Relaxed structures: Fm-3m Ca(110) on Pnma LaFeO3(100)

2 cells of Ca(110) on 1 of LaFeO3(100), with [001] along [001]; the film is strained by −0.4% and −0.5% in the plane and +0.3% along its normal. The learned potential PET-MAD placed the film on the substrate, for up to three pairs of terminations. DFT then relaxed up to 6 Å on each side of the interface, with the rest of the substrate held and the rest of the film rigid, and the same atoms of each slab alone.

The interface (Ca12Fe14La14O42), relaxed in r2SCAN+rVV10:
82
Lattice="5.5332 0 0 0 7.8196 0 0 0 43.2" pbc="T T F"
O 3.807 0.089 7.061
O 3.803 3.819 7.061
O 0.402 1.957 7.931
La 2.934 5.866 7.891
Fe 5.383 0.086 8.105
La 2.817 1.957 8.113
Fe 5.381 3.827 8.104
O 5.338 5.861 8.097
O 1.54 4.141 9.131
O 1.538 7.588 9.127
O 4.352 0.262 9.699
O 4.351 3.643 9.698
La 0.08 5.864 10.581
O 2.384 1.955 10.723
O 3.104 5.865 10.749
Fe 2.748 0.021 10.761
Fe 2.749 3.89 10.761
La 5.513 1.955 10.965
O 1.223 4.206 11.984
O 1.223 7.522 11.985
O 3.972 0.311 12.325
O 3.972 3.599 12.325
La 2.731 5.865 13.363
Fe 0 0 13.529
O 0.413 1.955 13.451
Fe 0 3.91 13.529
O 5.12 5.865 13.607
La 2.802 1.955 13.694
O 1.561 4.221 14.732
O 1.561 7.508 14.732
O 4.328 0.311 15.097
O 4.328 3.599 15.097
La 0.035 5.865 16.135
O 2.353 1.955 16.223
Fe 2.767 0 16.3
Fe 2.767 3.91 16.3
O 3.18 5.865 16.378
La 5.498 1.955 16.466
O 1.206 4.221 17.504
O 1.206 7.508 17.504
O 3.972 0.311 17.869
O 3.972 3.599 17.869
La 2.731 5.865 18.907
O 0.413 1.955 18.995
Fe 0 0 19.072
Fe 0 3.91 19.072
La 2.802 1.955 19.238
O 5.12 5.865 19.15
O 1.561 4.221 20.276
O 1.561 7.508 20.276
O 4.338 0.33 20.658
O 4.364 3.57 20.695
La 0.055 5.861 21.645
Fe 2.77 3.926 21.833
Fe 2.766 7.785 21.823
O 2.349 1.947 21.883
O 3.213 5.861 21.897
La 5.485 1.915 22.029
O 1.238 4.267 23.112
O 1.223 7.473 23.099
O 3.922 0.247 23.459
O 3.886 3.667 23.561
La 2.635 5.877 24.384
La 2.702 1.889 24.523
O 0.31 2.001 24.595
Fe 5.455 4.027 24.607
Fe 5.47 7.819 24.72
O 5.005 5.888 24.901
O 1.635 7.747 26.138
O 1.591 4.199 26.169
Ca 0.292 2.099 26.826
Ca 0.294 5.993 26.942
Ca 2.845 0.123 28.044
Ca 2.787 3.993 28.098
Ca 5.426 2.002 30.457
Ca 5.392 5.905 30.498
Ca 2.626 0.033 32.382
Ca 2.626 3.943 32.382
Ca 5.391 1.985 34.318
Ca 5.391 5.895 34.318
Ca 2.626 0.028 36.219
Ca 2.626 3.938 36.219

The strained slab of Fm-3m Ca(110) alone (Ca12), relaxed in r2SCAN+rVV10:
12
Lattice="5.5332 0 0 0 7.8196 0 0 0 23.04" pbc="T T F"
Ca 0.35 2.444 6.634
Ca 0.351 6.354 6.637
Ca 3.117 0.486 8.568
Ca 3.117 4.396 8.568
Ca 0.35 2.433 10.502
Ca 0.35 6.343 10.504
Ca 3.116 0.47 12.498
Ca 3.116 4.38 12.498
Ca 0.348 2.421 14.434
Ca 0.348 6.331 14.434
Ca 3.116 0.465 16.335
Ca 3.116 4.375 16.335

The interface (Ca12Fe14La14O42), relaxed in r2SCAN+rVV10:
82
Lattice="5.5332 0 0 0 7.8196 0 0 0 43.2" pbc="T T F"
O 3.826 0.021 7.111
O 2.05 3.878 7.054
O 0.181 1.993 8.047
Fe 0.411 3.865 8.002
O 5.289 5.624 8.002
Fe 5.365 0.057 8.123
La 2.92 5.769 8.081
La 2.816 1.887 8.165
O 1.488 7.561 8.998
O 4.061 3.632 9.513
O 1.283 4.092 9.644
O 4.355 0.176 9.758
La 0.024 5.834 10.696
O 2.352 1.876 10.771
O 3.069 5.876 10.826
Fe 2.776 0.005 10.893
La 5.479 2.037 10.915
Fe 2.728 3.854 10.867
O 1.2 7.496 12.019
O 1.254 4.212 12.163
O 3.972 0.311 12.393
O 3.972 3.599 12.393
La 2.731 5.865 13.43
O 0.413 1.955 13.518
Fe 0 0 13.596
Fe 0 3.91 13.596
O 5.12 5.865 13.674
La 2.802 1.955 13.762
O 1.561 4.221 14.8
O 1.561 7.508 14.8
O 4.328 0.311 15.164
O 4.328 3.599 15.164
La 0.035 5.865 16.202
O 2.353 1.955 16.29
Fe 2.767 0 16.368
Fe 2.767 3.91 16.368
O 3.18 5.865 16.446
La 5.498 1.955 16.534
O 1.206 4.221 17.572
O 1.206 7.508 17.572
O 3.972 0.311 17.936
O 3.972 3.599 17.936
La 2.731 5.865 18.974
Fe 0 0 19.14
O 0.413 1.955 19.062
Fe 0 3.91 19.14
O 5.12 5.865 19.218
La 2.802 1.955 19.305
O 1.561 4.221 20.343
O 1.561 7.508 20.343
O 4.339 3.578 20.733
O 4.359 0.341 20.758
La 0.048 5.861 21.721
Fe 2.762 3.937 21.889
Fe 2.769 7.799 21.892
O 2.341 1.956 21.953
O 3.215 5.866 21.967
La 5.482 1.99 22.097
O 1.212 4.248 23.16
O 1.249 7.452 23.178
O 3.915 3.658 23.548
O 3.897 0.258 23.598
La 2.639 5.837 24.448
La 2.697 1.998 24.584
O 0.318 1.89 24.669
Fe 5.456 7.707 24.658
Fe 5.469 3.905 24.787
O 5.002 5.854 24.934
O 1.619 4.013 26.18
O 1.595 7.524 26.245
Ca 0.272 1.773 26.899
Ca 0.262 5.738 26.986
Ca 2.81 3.793 28.098
Ca 2.755 7.731 28.184
Ca 5.402 1.94 30.524
Ca 5.369 5.856 30.556
Ca 2.605 0.007 32.448
Ca 2.605 3.917 32.448
Ca 5.37 1.959 34.384
Ca 5.37 5.868 34.384
Ca 2.604 0.002 36.285
Ca 2.604 3.912 36.285
